Relaxed crystal structures

UPdBi (P63mc), relaxed in r2SCAN:
{"group": "P6_3mc", "cell": {"a": 4.771, "c": 7.585}, "sites": [["U", "2a", 0, 0, 0.25], ["Pd", "2b", "1/3", "2/3", 0.4102], ["Bi", "2b", "1/3", "2/3", 0.0149]]}

UPdSn (P63mc), relaxed in r2SCAN:
{"group": "P6_3mc", "cell": {"a": 4.642, "c": 7.391}, "sites": [["U", "2a", 0, 0, 0.25], ["Pd", "2b", "1/3", "2/3", 0.4238], ["Sn", "2b", "1/3", "2/3", 0.0217]]}
